Relaxed structures: HfTa2AlC2

In HfTa2AlC2, one C atom in 16 was replaced by B, N or Ge. All runs used one cell of 48 atoms, in which the atoms and the lattice relaxed.

HfTa2AlC2 (P63/mmc), relaxed in HSE12s:
{"group": "P6_3/mmc", "cell": {"a": 3.139, "c": 19.163}, "sites": [["Al", "2b", 0, 0, 0.25], ["C", "4f", "1/3", "2/3", 0.0735], ["Hf", "2a", 0, 0, 0], ["Ta", "4f", "1/3", "2/3", 0.6354]]}

B substituting for C in HfTa2AlC2 (P63/mmc), 1 in 16, relaxed in r2SCAN:
{"group": "P3m1", "cell": {"a": 6.309, "c": 19.173}, "sites": [["Al", "1b", "1/3", "2/3", 0.2498], ["Al", "1b", "1/3", "2/3", 0.7503], ["Al", "3d", 0.3328, 0.1664, 0.2498], ["Al", "3d", 0.3355, 0.1677, 0.7503], ["B", "1a", 0, 0, 0.5747], ["C", "1a", 0, 0, 0.9267], ["C", "1c", "2/3", "1/3", 0.0734], ["C", "1c", "2/3", "1/3", 0.4261], ["C", "3d", 0.0002, 0.5001, 0.9268], ["C", "3d", 0.0004, 0.5002, 0.5738], ["C", "3d", 0.1667, 0.3334, 0.0734], ["C", "3d", 0.1672, 0.3343, 0.4259], ["Hf", "1b", "1/3", "2/3", 0.0001], ["Hf", "1b", "1/3", "2/3", 0.5001], ["Hf", "3d", 0.3333, 0.1666, 0.0001], ["Hf", "3d", 0.3353, 0.1677, 0.4992], ["Ta", "1a", 0, 0, 0.1355], ["Ta", "1a", 0, 0, 0.3648], ["Ta", "1c", "2/3", "1/3", 0.6346], ["Ta", "1c", "2/3", "1/3", 0.8651], ["Ta", "3d", 0.0004, 0.5002, 0.3642], ["Ta", "3d", 0.1666, 0.3333, 0.8646], ["Ta", "3d", 0.1686, 0.3371, 0.636], ["Ta", "3d", 0.5, 0, 0.1356]]}

B substituting for C in HfTa2AlC2 (P63/mmc), 1 in 16, relaxed in PBEsol:
{"group": "P3m1", "cell": {"a": 6.28, "c": 19.083}, "sites": [["Al", "1b", "1/3", "2/3", 0.2498], ["Al", "1b", "1/3", "2/3", 0.7504], ["Al", "3d", 0.3329, 0.1664, 0.2498], ["Al", "3d", 0.335, 0.1675, 0.7502], ["B", "1a", 0, 0, 0.5745], ["C", "1a", 0, 0, 0.9268], ["C", "1c", "2/3", "1/3", 0.0733], ["C", "1c", "2/3", "1/3", 0.4262], ["C", "3d", 0.0002, 0.5001, 0.9269], ["C", "3d", 0.0003, 0.5001, 0.5736], ["C", "3d", 0.1667, 0.3334, 0.0733], ["C", "3d", 0.1671, 0.3341, 0.4261], ["Hf", "1b", "1/3", "2/3", 0.0001], ["Hf", "1b", "1/3", "2/3", 0.5001], ["Hf", "3d", 0.3333, 0.1666, 0.0001], ["Hf", "3d", 0.3358, 0.1679, 0.4991], ["Ta", "1a", 0, 0, 0.1349], ["Ta", "1a", 0, 0, 0.3652], ["Ta", "1c", "2/3", "1/3", 0.6343], ["Ta", "1c", "2/3", "1/3", 0.8656], ["Ta", "3d", 0.0005, 0.5002, 0.3645], ["Ta", "3d", 0.1666, 0.3332, 0.8651], ["Ta", "3d", 0.1688, 0.3376, 0.6358], ["Ta", "3d", 0.5, 0, 0.1351]]}

B substituting for C in HfTa2AlC2 (P63/mmc), 1 in 16, relaxed in HSE06:
{"group": "P3m1", "cell": {"a": 6.301, "c": 19.154}, "sites": [["Al", "1b", "1/3", "2/3", 0.2498], ["Al", "1b", "1/3", "2/3", 0.7504], ["Al", "3d", 0.3328, 0.1664, 0.2498], ["Al", "3d", 0.3353, 0.1676, 0.7502], ["B", "1a", 0, 0, 0.5749], ["C", "1a", 0, 0, 0.9267], ["C", "1c", "2/3", "1/3", 0.0735], ["C", "1c", "2/3", "1/3", 0.426], ["C", "3d", 0.0001, 0.5001, 0.9267], ["C", "3d", 0.0003, 0.5002, 0.5739], ["C", "3d", 0.1667, 0.3334, 0.0735], ["C", "3d", 0.1672, 0.3343, 0.4258], ["Hf", "1b", "1/3", "2/3", 0.0001], ["Hf", "1b", "1/3", "2/3", 0.5001], ["Hf", "3d", 0.3333, 0.1666, 0.0001], ["Hf", "3d", 0.3356, 0.1678, 0.4991], ["Ta", "1a", 0, 0, 0.1355], ["Ta", "1a", 0, 0, 0.365], ["Ta", "1c", "2/3", "1/3", 0.6345], ["Ta", "1c", "2/3", "1/3", 0.8651], ["Ta", "3d", 0.0004, 0.5002, 0.3643], ["Ta", "3d", 0.1666, 0.3333, 0.8645], ["Ta", "3d", 0.1687, 0.3374, 0.6359], ["Ta", "3d", 0.5, 0, 0.1356]]}

N substituting for C in HfTa2AlC2 (P63/mmc), 1 in 16, relaxed in r2SCAN:
{"group": "P3m1", "cell": {"a": 6.276, "c": 19.219}, "sites": [["Al", "1b", "1/3", "2/3", 0.2501], ["Al", "1b", "1/3", "2/3", 0.75], ["Al", "3d", 0.3324, 0.1662, 0.7499], ["Al", "3d", 0.3337, 0.1668, 0.2501], ["C", "1a", 0, 0, 0.9267], ["C", "1c", "2/3", "1/3", 0.0733], ["C", "1c", "2/3", "1/3", 0.4279], ["C", "3d", 0.1662, 0.3324, 0.4273], ["C", "3d", 0.1667, 0.3333, 0.0733], ["C", "3d", 0.5, 0, 0.9267], ["C", "3d", 0.5005, 0.001, 0.5728], ["Hf", "1b", "1/3", "2/3", 0], ["Hf", "1b", "1/3", "2/3", 0.4999], ["Hf", "3d", "1/3", "1/6", 0], ["Hf", "3d", 0.3341, 0.1671, 0.4997], ["N", "1a", 0, 0, 0.5712], ["Ta", "1a", 0, 0, 0.1356], ["Ta", "1a", 0, 0, 0.3643], ["Ta", "1c", "2/3", "1/3", 0.6359], ["Ta", "1c", "2/3", "1/3", 0.8641], ["Ta", "3d", 0.0002, 0.5001, 0.3643], ["Ta", "3d", 0.1667, 0.3334, 0.8644], ["Ta", "3d", 0.1672, 0.3343, 0.6363], ["Ta", "3d", 0.5, 0.0001, 0.1355]]}

N substituting for C in HfTa2AlC2 (P63/mmc), 1 in 16, relaxed in PBEsol:
{"group": "P3m1", "cell": {"a": 6.247, "c": 19.132}, "sites": [["Al", "1b", "1/3", "2/3", 0.2501], ["Al", "1b", "1/3", "2/3", 0.7499], ["Al", "3d", 0.3324, 0.1662, 0.75], ["Al", "3d", 0.3337, 0.1669, 0.25], ["C", "1a", 0, 0, 0.9268], ["C", "1c", "2/3", "1/3", 0.0732], ["C", "1c", "2/3", "1/3", 0.4278], ["C", "3d", 0.1663, 0.3325, 0.4273], ["C", "3d", 0.1666, 0.3333, 0.0732], ["C", "3d", 0.5, 0, 0.9267], ["C", "3d", 0.5005, 0.001, 0.5728], ["Hf", "1b", "1/3", "2/3", 0], ["Hf", "1b", "1/3", "2/3", 0.4999], ["Hf", "3d", 0.3333, 0.1667, 0], ["Hf", "3d", 0.3338, 0.1669, 0.4998], ["N", "1a", 0, 0, 0.5715], ["Ta", "1a", 0, 0, 0.1352], ["Ta", "1a", 0, 0, 0.3646], ["Ta", "1c", "2/3", "1/3", 0.6357], ["Ta", "1c", "2/3", "1/3", 0.8646], ["Ta", "3d", 0.0001, 0.5, 0.3647], ["Ta", "3d", 0.1667, 0.3334, 0.8649], ["Ta", "3d", 0.1669, 0.3338, 0.6358], ["Ta", "3d", 0.5, 0, 0.135]]}

N substituting for C in HfTa2AlC2 (P63/mmc), 1 in 16, relaxed in HSE06:
{"group": "P3m1", "cell": {"a": 6.266, "c": 19.202}, "sites": [["Al", "1b", "1/3", "2/3", 0.2501], ["Al", "1b", "1/3", "2/3", 0.7499], ["Al", "3d", 0.3324, 0.1662, 0.7499], ["Al", "3d", 0.3337, 0.1668, 0.2501], ["C", "1a", 0, 0, 0.9267], ["C", "1c", "2/3", "1/3", 0.0734], ["C", "1c", "2/3", "1/3", 0.4278], ["C", "3d", 0, 0.5, 0.9266], ["C", "3d", 0.1662, 0.3324, 0.4272], ["C", "3d", 0.1666, 0.3333, 0.0734], ["C", "3d", 0.5006, 0.0012, 0.5729], ["Hf", "1b", "1/3", "2/3", 0.0001], ["Hf", "1b", "1/3", "2/3", 0.4998], ["Hf", "3d", 0.3333, 0.1667, 0], ["Hf", "3d", 0.3341, 0.167, 0.4997], ["N", "1a", 0, 0, 0.5713], ["Ta", "1a", 0, 0, 0.1356], ["Ta", "1a", 0, 0, 0.3644], ["Ta", "1c", "2/3", "1/3", 0.6358], ["Ta", "1c", "2/3", "1/3", 0.8642], ["Ta", "3d", 0.0002, 0.5001, 0.3643], ["Ta", "3d", 0.1667, 0.3333, 0.8645], ["Ta", "3d", 0.1672, 0.3343, 0.6362], ["Ta", "3d", 0.5, 0.0001, 0.1355]]}

Ge substituting for C in HfTa2AlC2 (P63/mmc), 1 in 16, relaxed in r2SCAN:
{"group": "P3m1", "cell": {"a": 6.348, "c": 19.278}, "sites": [["Al", "1b", "1/3", "2/3", 0.2479], ["Al", "1b", "1/3", "2/3", 0.7564], ["Al", "3d", 0.3313, 0.1657, 0.2483], ["Al", "3d", 0.3448, 0.1724, 0.7524], ["C", "1a", 0, 0, 0.9281], ["C", "1c", "2/3", "1/3", 0.0736], ["C", "1c", "2/3", "1/3", 0.4216], ["C", "3d", 0.0009, 0.5005, 0.9282], ["C", "3d", 0.1668, 0.3335, 0.0736], ["C", "3d", 0.1676, 0.3353, 0.424], ["C", "3d", 0.5005, 0.001, 0.5731], ["Ge", "1a", 0, 0, 0.576], ["Hf", "1b", "1/3", "2/3", 0.0009], ["Hf", "1b", "1/3", "2/3", 0.4994], ["Hf", "3d", 0.3332, 0.1666, 0.001], ["Hf", "3d", 0.3466, 0.1733, 0.4935], ["Ta", "1a", 0, 0, 0.1346], ["Ta", "1a", 0, 0, 0.3624], ["Ta", "1c", "2/3", "1/3", 0.6331], ["Ta", "1c", "2/3", "1/3", 0.868], ["Ta", "3d", 0.0032, 0.5016, 0.3609], ["Ta", "3d", 0.1662, 0.3324, 0.8667], ["Ta", "3d", 0.1814, 0.3628, 0.6428], ["Ta", "3d", 0.5001, 0.0001, 0.1349]]}

Ge substituting for C in HfTa2AlC2 (P63/mmc), 1 in 16, relaxed in PBEsol:
{"group": "P3m1", "cell": {"a": 6.316, "c": 19.194}, "sites": [["Al", "1b", "1/3", "2/3", 0.2479], ["Al", "1b", "1/3", "2/3", 0.7566], ["Al", "3d", 0.3311, 0.1656, 0.2483], ["Al", "3d", 0.3427, 0.1714, 0.7524], ["C", "1a", 0, 0, 0.9283], ["C", "1c", "2/3", "1/3", 0.0735], ["C", "1c", "2/3", "1/3", 0.4213], ["C", "3d", 0.0008, 0.5004, 0.9283], ["C", "3d", 0.1668, 0.3336, 0.0735], ["C", "3d", 0.1677, 0.3353, 0.4242], ["C", "3d", 0.5004, 0.0008, 0.573], ["Ge", "1a", 0, 0, 0.5755], ["Hf", "1b", "1/3", "2/3", 0.0009], ["Hf", "1b", "1/3", "2/3", 0.4994], ["Hf", "3d", 0.3333, 0.1667, 0.001], ["Hf", "3d", 0.3475, 0.1737, 0.4935], ["Ta", "1a", 0, 0, 0.1341], ["Ta", "1a", 0, 0, 0.3629], ["Ta", "1c", "2/3", "1/3", 0.633], ["Ta", "1c", "2/3", "1/3", 0.8683], ["Ta", "3d", 0.0034, 0.5017, 0.3611], ["Ta", "3d", 0.1662, 0.3324, 0.8673], ["Ta", "3d", 0.1816, 0.3632, 0.6425], ["Ta", "3d", 0.5001, 0.0001, 0.1345]]}

Ge substituting for C in HfTa2AlC2 (P63/mmc), 1 in 16, relaxed in HSE06:
{"group": "P3m1", "cell": {"a": 6.338, "c": 19.262}, "sites": [["Al", "1b", "1/3", "2/3", 0.2479], ["Al", "1b", "1/3", "2/3", 0.7562], ["Al", "3d", 0.3313, 0.1656, 0.2483], ["Al", "3d", 0.344, 0.172, 0.7524], ["C", "1a", 0, 0, 0.928], ["C", "1c", "2/3", "1/3", 0.0737], ["C", "1c", "2/3", "1/3", 0.4215], ["C", "3d", 0.0009, 0.5004, 0.9281], ["C", "3d", 0.1668, 0.3336, 0.0737], ["C", "3d", 0.1677, 0.3354, 0.424], ["C", "3d", 0.5006, 0.0012, 0.5732], ["Ge", "1a", 0, 0, 0.5761], ["Hf", "1b", "1/3", "2/3", 0.0009], ["Hf", "1b", "1/3", "2/3", 0.4993], ["Hf", "3d", 0.3333, 0.1666, 0.001], ["Hf", "3d", 0.3466, 0.1733, 0.4935], ["Ta", "1a", 0, 0, 0.1345], ["Ta", "1a", 0, 0, 0.3625], ["Ta", "1c", "2/3", "1/3", 0.633], ["Ta", "1c", "2/3", "1/3", 0.868], ["Ta", "3d", 0.0031, 0.5016, 0.3609], ["Ta", "3d", 0.1662, 0.3325, 0.8669], ["Ta", "3d", 0.1816, 0.3631, 0.6427], ["Ta", "3d", 0.5001, 0.0001, 0.1349]]}

Ge substituting for C in HfTa2AlC2 (P63/mmc), 1 in 16, relaxed in HSE12s:
{"group": "P3m1", "cell": {"a": 6.335, "c": 19.25}, "sites": [["Al", "1b", "1/3", "2/3", 0.248], ["Al", "1b", "1/3", "2/3", 0.7562], ["Al", "3d", 0.3313, 0.1657, 0.2483], ["Al", "3d", 0.3439, 0.1719, 0.7524], ["C", "1a", 0, 0, 0.9279], ["C", "1c", "2/3", "1/3", 0.0737], ["C", "1c", "2/3", "1/3", 0.4215], ["C", "3d", 0.0008, 0.5004, 0.928], ["C", "3d", 0.1668, 0.3335, 0.0738], ["C", "3d", 0.1677, 0.3354, 0.4239], ["C", "3d", 0.5006, 0.0012, 0.5733], ["Ge", "1a", 0, 0, 0.5761], ["Hf", "1b", "1/3", "2/3", 0.0009], ["Hf", "1b", "1/3", "2/3", 0.4993], ["Hf", "3d", 0.3333, 0.1666, 0.001], ["Hf", "3d", 0.3466, 0.1733, 0.4935], ["Ta", "1a", 0, 0, 0.1344], ["Ta", "1a", 0, 0, 0.3626], ["Ta", "1c", "2/3", "1/3", 0.633], ["Ta", "1c", "2/3", "1/3", 0.8681], ["Ta", "3d", 0.0031, 0.5016, 0.3611], ["Ta", "3d", 0.1662, 0.3325, 0.8669], ["Ta", "3d", 0.1815, 0.363, 0.6426], ["Ta", "3d", 0.5001, 0.0001, 0.1348]]}
